Relaxed structures: Pm-3m LaZn(111) on Fd-3m C(111)

3 cells of LaZn(111) on 13 of C(111), with [11-2] along [3-41]; the film is strained by −0.9% and −0.9% in the plane and +0.9% along its normal. The learned potential PET-MAD placed the film on the substrate, for up to three pairs of terminations. DFT then relaxed up to 6 Å on each side of the interface, with the rest of the substrate held and the rest of the film rigid, and the same atoms of each slab alone.

The interface (182 C, 13 H, 18 La and 18 Zn atoms), relaxed in r2SCAN+rVV10:
231
Lattice="-2.5165 8.7173 0 -6.2911 -6.5379 0 0 0 40.32" pbc="T T F"
H -6.29 -3.632 6.568
H -3.773 -3.632 6.568
H -7.548 -1.453 6.568
H -5.031 -1.453 6.568
H -2.515 -1.453 6.568
H -6.29 0.726 6.568
H -3.773 0.726 6.568
H -1.257 0.726 6.568
H -7.548 2.905 6.568
H -5.031 2.905 6.568
H -2.515 2.905 6.568
H -3.773 5.085 6.568
H -2.515 7.264 6.568
C -6.291 -3.633 7.668
C -3.774 -3.633 7.668
C -7.549 -1.453 7.668
C -5.032 -1.453 7.668
C -2.516 -1.453 7.668
C -6.291 0.726 7.668
C -3.774 0.726 7.668
C -1.258 0.726 7.668
C -7.549 2.905 7.668
C -5.032 2.905 7.668
C -2.516 2.905 7.668
C -3.774 5.085 7.668
C -2.516 7.264 7.668
C -6.291 -5.086 8.152
C -5.032 -2.906 8.152
C -6.291 -0.727 8.152
C -3.774 -0.727 8.152
C -1.258 -0.727 8.152
C -7.549 1.452 8.152
C -5.032 1.452 8.152
C -2.516 1.452 8.152
C -6.29 3.632 8.152
C -3.774 3.632 8.152
C -1.258 3.632 8.152
C -5.032 5.811 8.152
C -2.516 5.811 8.152
C -6.291 -5.085 9.694
C -5.033 -2.906 9.694
C -6.291 -0.727 9.694
C -3.775 -0.727 9.694
C -1.258 -0.727 9.694
C -7.549 1.453 9.694
C -5.033 1.453 9.694
C -2.516 1.453 9.694
C -6.291 3.632 9.694
C -3.775 3.632 9.694
C -1.258 3.632 9.694
C -5.033 5.811 9.694
C -2.516 5.811 9.694
C -5.033 -4.359 10.206
C -6.291 -2.18 10.206
C -3.774 -2.18 10.206
C -7.549 0 10.206
C -5.033 0 10.206
C -2.516 0 10.206
C 0 -0.001 10.206
C -6.291 2.179 10.206
C -3.774 2.179 10.206
C -1.258 2.179 10.206
C -5.033 4.358 10.206
C -2.516 4.358 10.206
C -3.774 6.538 10.206
C -5.033 -4.359 11.744
C -6.291 -2.179 11.744
C -3.775 -2.179 11.744
C -7.549 0 11.744
C -5.033 0 11.744
C -2.517 0 11.744
C 0 0 11.744
C -6.291 2.179 11.744
C -3.775 2.179 11.744
C -1.258 2.179 11.744
C -5.033 4.359 11.744
C -2.517 4.359 11.744
C -3.775 6.538 11.744
C -6.291 -3.632 12.258
C -3.775 -3.632 12.258
C -7.549 -1.453 12.258
C -5.033 -1.453 12.258
C -2.517 -1.453 12.258
C -6.291 0.726 12.258
C -3.775 0.726 12.258
C -1.258 0.726 12.258
C -7.549 2.906 12.258
C -5.033 2.906 12.258
C -2.517 2.906 12.258
C -3.775 5.085 12.258
C -2.517 7.264 12.258
C -6.291 -3.632 13.798
C -3.775 -3.632 13.798
C -7.549 -1.453 13.798
C -5.033 -1.453 13.798
C -2.517 -1.453 13.798
C -6.291 0.726 13.798
C -3.775 0.726 13.798
C -1.258 0.726 13.798
C -7.549 2.906 13.798
C -5.033 2.906 13.798
C -2.517 2.906 13.798
C -3.775 5.085 13.798
C -2.517 7.264 13.798
C -6.291 -5.085 14.312
C -5.033 -2.906 14.312
C -6.291 -0.726 14.312
C -3.775 -0.726 14.312
C -1.258 -0.726 14.312
C -7.549 1.453 14.312
C -5.033 1.453 14.312
C -2.517 1.453 14.312
C -6.291 3.632 14.312
C -3.775 3.632 14.312
C -1.258 3.632 14.312
C -5.033 5.812 14.312
C -2.517 5.812 14.312
C -6.291 -5.085 15.853
C -5.033 -2.906 15.853
C -6.291 -0.726 15.853
C -3.775 -0.726 15.853
C -1.258 -0.726 15.853
C -7.549 1.453 15.853
C -5.033 1.453 15.853
C -2.517 1.453 15.853
C -6.291 3.632 15.853
C -3.775 3.632 15.853
C -1.258 3.632 15.853
C -5.033 5.812 15.853
C -2.517 5.812 15.853
C -5.033 -4.359 16.367
C -6.291 -2.179 16.367
C -3.775 -2.179 16.367
C -7.549 0 16.367
C -5.033 0 16.367
C -2.517 0 16.367
C 0 0 16.367
C -6.291 2.179 16.367
C -3.775 2.179 16.367
C -1.258 2.179 16.367
C -5.033 4.359 16.367
C -2.517 4.359 16.367
C -3.775 6.538 16.367
C -5.034 -4.358 17.919
C -6.292 -2.179 17.912
C -3.774 -2.178 17.921
C -7.549 -0.001 17.911
C -5.032 0 17.915
C -2.518 0 17.925
C -0.002 0.001 17.921
C -6.291 2.179 17.919
C -3.775 2.178 17.921
C -1.259 2.178 17.915
C -5.032 4.361 17.919
C -2.515 4.359 17.911
C -3.774 6.54 17.914
C -6.291 -3.632 18.408
C -3.775 -3.631 18.417
C -7.549 -1.453 18.426
C -5.032 -1.453 18.409
C -2.516 -1.453 18.413
C -6.291 0.726 18.408
C -3.776 0.727 18.414
C -1.259 0.726 18.413
C -7.551 2.905 18.415
C -5.032 2.906 18.416
C -2.518 2.904 18.409
C -3.773 5.086 18.409
C -2.515 7.266 18.408
C -6.297 -3.629 19.986
C -3.775 -3.641 20.03
C -7.55 -1.452 20.005
C -5.033 -1.45 19.996
C -2.511 -1.451 20.039
C -6.29 0.722 19.984
C -3.774 0.721 20.042
C -1.263 0.729 20.044
C -7.542 2.911 20.029
C -5.041 2.911 20.031
C -2.515 2.905 19.992
C -3.77 5.089 19.985
C -2.517 7.263 19.993
C -6.293 -5.067 20.426
C -5.049 -2.903 20.418
C -1.249 -0.728 20.449
C -7.544 1.438 20.415
C -5.046 1.443 20.429
C -2.519 1.461 20.449
C -3.765 3.645 20.413
C -5.017 5.804 20.426
C -6.292 -0.731 20.457
C -3.778 -0.733 20.452
C -6.292 3.633 20.513
C -1.264 3.635 20.46
C -2.513 5.814 20.461
Zn -6.974 -3.22 22.378
Zn -6.26 -0.083 22.382
Zn -3.024 5.51 22.395
La -3.803 -2.386 22.496
La -8.591 2.244 22.502
La -3.906 2.331 22.492
Zn -7.527 -1.42 24.204
Zn -2.472 0.011 24.511
Zn -6.263 3.632 24.493
La -6.704 -4.211 25.39
La -5.479 0.645 25.395
La -4.062 5.795 25.384
Zn -8.398 1.581 26.248
Zn -3.401 2.841 26.306
Zn -4.476 -2.182 26.358
La -7.507 -1.432 27.529
La -2.474 0.021 27.529
La -6.249 3.653 27.529
Zn -6.668 -4.337 28.617
Zn -5.41 0.748 28.617
Zn -4.152 5.833 28.617
La -4.578 -2.161 29.663
La -8.352 1.471 29.663
La -3.319 2.924 29.663
Zn -7.508 -1.432 30.79
Zn -2.475 0.02 30.79
Zn -6.25 3.653 30.79
La -6.668 -4.342 31.816
La -5.41 0.743 31.816
La -4.152 5.828 31.816
Zn -4.572 -2.169 32.926
Zn -8.346 1.464 32.926
Zn -3.314 2.916 32.926
La -7.51 -1.446 33.853
La -2.477 0.007 33.853
La -6.251 3.639 33.853

The strained slab of Pm-3m LaZn(111) alone (18 La and 18 Zn atoms), relaxed in r2SCAN+rVV10:
36
Lattice="-2.5165 8.7173 0 -6.2911 -6.5379 0 0 0 25.6" pbc="T T F"
Zn -6.883 -3.739 7.085
Zn -5.879 0.322 7.084
Zn -3.607 5.699 7.059
La -4.158 -2.259 7.677
La -8.492 1.916 7.657
La -3.646 2.605 7.657
Zn -7.537 -1.422 8.2
Zn -2.471 0.025 9.027
Zn -6.247 3.65 9.025
La -6.721 -4.132 9.976
La -5.552 0.592 9.975
La -4.014 5.8 9.965
Zn -4.405 -2.199 10.928
Zn -8.403 1.652 10.872
Zn -3.446 2.797 10.872
La -7.516 -1.429 12.114
La -2.483 0.024 12.114
La -6.258 3.656 12.114
Zn -6.677 -4.334 13.202
Zn -5.419 0.751 13.202
Zn -4.161 5.836 13.202
La -4.586 -2.158 14.248
La -8.361 1.474 14.248
La -3.328 2.927 14.248
Zn -7.516 -1.43 15.376
Zn -2.483 0.023 15.376
Zn -6.258 3.656 15.376
La -6.677 -4.339 16.401
La -5.419 0.746 16.401
La -4.16 5.831 16.401
Zn -4.58 -2.166 17.511
Zn -8.355 1.467 17.511
Zn -3.322 2.919 17.511
La -7.518 -1.443 18.438
La -2.485 0.01 18.438
La -6.26 3.642 18.438

The interface (182 C, 13 H, 18 La and 18 Zn atoms), relaxed in r2SCAN+rVV10:
231
Lattice="-2.5165 8.7173 0 -6.2911 -6.5379 0 0 0 40.32" pbc="T T F"
H -6.29 -3.632 6.713
H -3.773 -3.632 6.713
H -7.548 -1.453 6.713
H -5.031 -1.453 6.713
H -2.515 -1.453 6.713
H -6.29 0.726 6.713
H -3.773 0.726 6.713
H -1.257 0.726 6.713
H -7.548 2.905 6.713
H -5.031 2.905 6.713
H -2.515 2.905 6.713
H -3.773 5.085 6.713
H -2.515 7.264 6.713
C -6.291 -3.633 7.813
C -3.774 -3.633 7.813
C -7.549 -1.453 7.813
C -5.032 -1.453 7.813
C -2.516 -1.453 7.813
C -6.291 0.726 7.813
C -3.774 0.726 7.813
C -1.258 0.726 7.813
C -7.549 2.905 7.813
C -5.032 2.905 7.813
C -2.516 2.905 7.813
C -3.774 5.085 7.813
C -2.516 7.264 7.813
C -6.291 -5.086 8.298
C -5.032 -2.906 8.298
C -6.291 -0.727 8.298
C -3.774 -0.727 8.298
C -1.258 -0.727 8.298
C -7.549 1.452 8.298
C -5.032 1.452 8.298
C -2.516 1.452 8.298
C -6.29 3.632 8.298
C -3.774 3.632 8.298
C -1.258 3.632 8.298
C -5.032 5.811 8.298
C -2.516 5.811 8.298
C -6.291 -5.085 9.84
C -5.033 -2.906 9.84
C -6.291 -0.727 9.84
C -3.775 -0.727 9.84
C -1.258 -0.727 9.84
C -7.549 1.453 9.84
C -5.033 1.453 9.84
C -2.516 1.453 9.84
C -6.291 3.632 9.84
C -3.775 3.632 9.84
C -1.258 3.632 9.84
C -5.033 5.811 9.84
C -2.516 5.811 9.84
C -5.033 -4.359 10.352
C -6.291 -2.18 10.352
C -3.774 -2.18 10.352
C -7.549 0 10.352
C -5.033 0 10.352
C -2.516 0 10.352
C 0 -0.001 10.352
C -6.291 2.179 10.352
C -3.774 2.179 10.352
C -1.258 2.179 10.352
C -5.033 4.358 10.352
C -2.516 4.358 10.352
C -3.774 6.538 10.352
C -5.033 -4.359 11.89
C -6.291 -2.179 11.89
C -3.775 -2.179 11.89
C -7.549 0 11.89
C -5.033 0 11.89
C -2.517 0 11.89
C 0 0 11.89
C -6.291 2.179 11.89
C -3.775 2.179 11.89
C -1.258 2.179 11.89
C -5.033 4.359 11.89
C -2.517 4.359 11.89
C -3.775 6.538 11.89
C -6.291 -3.632 12.403
C -3.775 -3.632 12.403
C -7.549 -1.453 12.403
C -5.033 -1.453 12.403
C -2.517 -1.453 12.403
C -6.291 0.726 12.403
C -3.775 0.726 12.403
C -1.258 0.726 12.403
C -7.549 2.906 12.403
C -5.033 2.906 12.403
C -2.517 2.906 12.403
C -3.775 5.085 12.403
C -2.517 7.264 12.403
C -6.291 -3.632 13.944
C -3.775 -3.632 13.944
C -7.549 -1.453 13.944
C -5.033 -1.453 13.944
C -2.517 -1.453 13.944
C -6.291 0.726 13.944
C -3.775 0.726 13.944
C -1.258 0.726 13.944
C -7.549 2.906 13.944
C -5.033 2.906 13.944
C -2.517 2.906 13.944
C -3.775 5.085 13.944
C -2.517 7.264 13.944
C -6.291 -5.085 14.458
C -5.033 -2.906 14.458
C -6.291 -0.726 14.458
C -3.775 -0.726 14.458
C -1.258 -0.726 14.458
C -7.549 1.453 14.458
C -5.033 1.453 14.458
C -2.517 1.453 14.458
C -6.291 3.632 14.458
C -3.775 3.632 14.458
C -1.258 3.632 14.458
C -5.033 5.812 14.458
C -2.517 5.812 14.458
C -6.291 -5.085 15.999
C -5.033 -2.906 15.999
C -6.291 -0.726 15.999
C -3.775 -0.726 15.999
C -1.258 -0.726 15.999
C -7.549 1.453 15.999
C -5.033 1.453 15.999
C -2.517 1.453 15.999
C -6.291 3.632 15.999
C -3.775 3.632 15.999
C -1.258 3.632 15.999
C -5.033 5.812 15.999
C -2.517 5.812 15.999
C -5.033 -4.359 16.513
C -6.291 -2.179 16.513
C -3.775 -2.179 16.513
C -7.549 0 16.513
C -5.033 0 16.513
C -2.517 0 16.513
C 0 0 16.513
C -6.291 2.179 16.513
C -3.775 2.179 16.513
C -1.258 2.179 16.513
C -5.033 4.359 16.513
C -2.517 4.359 16.513
C -3.775 6.538 16.513
C -5.03 -4.36 18.059
C -6.293 -2.179 18.053
C -3.774 -2.18 18.063
C -7.549 0.004 18.064
C -5.04 0 18.065
C -2.517 -0.005 18.063
C -0.003 0 18.054
C -6.289 2.177 18.073
C -3.776 2.177 18.059
C -1.256 2.181 18.053
C -5.035 4.354 18.069
C -2.519 4.362 18.055
C -3.776 6.54 18.064
C -6.287 -3.632 18.549
C -2.517 2.911 18.537
C -3.775 -3.63 18.566
C -5.037 -1.454 18.557
C -2.517 -1.457 18.575
C -7.551 -1.45 18.55
C -6.296 0.727 18.587
C -3.777 0.72 18.556
C -1.259 0.726 18.554
C -7.553 2.904 18.556
C -5.027 2.897 18.573
C -3.777 5.086 18.556
C -2.517 7.271 18.561
C -6.294 -3.632 20.14
C -5.039 -1.456 20.117
C -7.544 -1.448 20.128
C -3.785 0.728 20.13
C -1.26 0.732 20.139
C -7.551 2.901 20.13
C -2.518 2.914 20.123
C -2.52 7.281 20.128
C -3.761 -3.633 20.163
C -2.521 -1.468 20.189
C -6.288 0.723 20.214
C -5.019 2.889 20.203
C -3.785 5.09 20.163
C -2.516 1.477 20.538
C -1.254 3.628 20.535
C -2.518 5.839 20.543
C -6.303 -5.085 20.569
C -5.035 -2.91 20.602
C -3.791 -0.739 20.576
C -1.268 -0.717 20.626
C -6.273 3.617 20.554
C -3.766 3.633 20.566
C -5.034 5.802 20.649
C -6.291 -0.747 20.652
C -5.015 1.437 20.68
C -7.564 1.468 20.66
Zn -5.199 -1.799 22.434
La -2.381 4.494 22.518
Zn -2.807 7.718 22.5
La -4.881 -4.689 22.572
La -2.886 0.374 22.599
La -6.265 0.794 23.084
Zn -4.509 3.013 23.993
La -2.505 -2.569 24.409
La -1.076 2.269 24.811
Zn -6.815 3.758 25.637
Zn -2.101 5.19 25.638
Zn -3.353 0.286 25.726
La -2.709 8.157 26.29
La -5.393 -1.935 26.457
La -4.104 3.057 26.826
Zn -6.187 0.923 27.722
Zn -1.154 2.376 27.722
Zn -4.929 6.008 27.722
La -3.251 0.196 28.81
La -7.026 3.828 28.81
La -1.993 5.281 28.81
Zn -5.349 -1.986 29.931
Zn -4.09 3.099 29.931
Zn -2.832 8.184 29.931
La -6.183 0.925 30.857
La -1.15 2.378 30.857
La -4.925 6.011 30.857
Zn -3.242 0.198 32.174
Zn -7.016 3.831 32.174
Zn -1.983 5.283 32.174
La -5.338 -1.979 33.233
La -4.08 3.106 33.233
La -2.822 8.191 33.233
Zn -6.18 0.928 33.766
Zn -1.147 2.381 33.766
Zn -4.922 6.013 33.766

The strained slab of Pm-3m LaZn(111) alone (18 La and 18 Zn atoms), relaxed in r2SCAN+rVV10:
36
Lattice="-2.5165 8.7173 0 -6.2911 -6.5379 0 0 0 25.6" pbc="T T F"
La -3.227 0.253 7.141
La -7.002 3.885 7.141
La -1.969 5.338 7.141
Zn -5.301 -1.932 8.062
Zn -4.043 3.153 8.062
Zn -2.785 8.238 8.062
La -6.135 0.975 9.228
La -1.102 2.428 9.228
La -4.876 6.06 9.228
Zn -3.205 0.251 10.255
Zn -6.98 3.883 10.255
Zn -1.947 5.336 10.255
La -5.292 -1.929 11.334
La -4.034 3.156 11.334
La -2.776 8.241 11.334
Zn -6.146 0.982 12.394
Zn -1.113 2.435 12.394
Zn -4.887 6.067 12.394
La -3.21 0.255 13.482
La -6.984 3.888 13.482
La -1.952 5.341 13.482
Zn -5.307 -1.926 14.602
Zn -4.049 3.159 14.602
Zn -2.791 8.244 14.602
La -6.141 0.985 15.528
La -1.109 2.438 15.528
La -4.883 6.07 15.528
Zn -3.2 0.258 16.845
Zn -6.975 3.89 16.845
Zn -1.942 5.343 16.845
La -5.297 -1.92 17.904
La -4.039 3.165 17.904
La -2.78 8.25 17.904
Zn -6.138 0.987 18.437
Zn -1.105 2.44 18.437
Zn -4.88 6.072 18.437
